Monoclinic Sr2Pb4I11Br from first principles

This crystal was derived from CaPb2Br6 (R-3m; itself a constructed crystal) by replacing Ca by Sr, then replacing 91.7% of the Br by I in an ordered pattern.

Method
The geometry is from rVV10 (420 eV cutoff) under symmetry constraints. Single-point runs followed with the hybrid HSE06.

Computing times, on virtual CPUs of a shared AMD EPYC server
Method | k-points | One run
rVV10 | 5×3×1 | 83 s on 2 CPUs
r2SCAN+rVV10 | 5×3×1 | 29 s on 4 CPUs
DD-r2SCANH | 3×2×1 | 86 s on 4 CPUs
HSE06 | 4×2×1 | 92 s on 4 CPUs
One run is the wall time to compute the 18-atom cell from scratch, at fixed geometry with those k-points, plus any analysis of its bands, orbitals and charges, which differs between methods. One run of DD-r2SCANH leaves out the run for its permittivity. Semilocal runs correct the energies, forces and stresses of HSE06 for a coarse k-mesh, and a single run's time leaves them out.

Spin-orbit coupling is left out of the properties listed below, though the crystal holds I and Pb. The formation energy's elemental references include the Br2 molecule and the I2 molecule. The HSE06 k-mesh is coarse, which can put its gap about 0.05 eV off. The geometry comes from the rVV10 functional, which tends to make lattice constants too large, by up to about 3%.

Properties
Property | Method and value
Band gap (eV) | rVV10 gives 2.08, HSE06 gives 3.01
Formation energy (eV/atom) | rVV10 gives −1.374
Volume per atom (Å³) | rVV10 gives 42.81

In rVV10 the gap is direct in this ordered cell; the valence edge is mainly I p; the conduction edge is mainly Pb p.

Stability
At 0 K, r2SCAN+rVV10 in a DFT program finds no imaginary vibration at the zone centre. Its rVV10 energy of mixing from SrPb2Br6 and SrPb2I6 in the R-3m structure is −8 meV/atom.

Structure
The crystal is monoclinic (Pm). Its primitive cell in POSCAR format:
Sr2Pb4I11Br
1.0
-2.3257 -4.0283 0
-6.9729 4.0258 -0.0037
2.3152 -1.3367 -20.5747
Sr I Br Pb
2 11 1 4
Direct
0 0.9959 0.0015
0.5 0.5085 0.0095
0 0.9213 0.7578
0.5 0.4168 0.7584
0 0.0735 0.2415
0.5 0.5869 0.2376
0 0.8023 0.4247
0.5 0.3129 0.4222
0 0.1929 0.5734
0.5 0.6899 0.5748
0.5 0.1907 0.0938
0 0.311 0.9158
0.5 0.7985 0.911
0 0.7002 0.082
0.5 0.0556 0.6655
0 0.5551 0.6671
0.5 0.9437 0.3341
0 0.4442 0.3291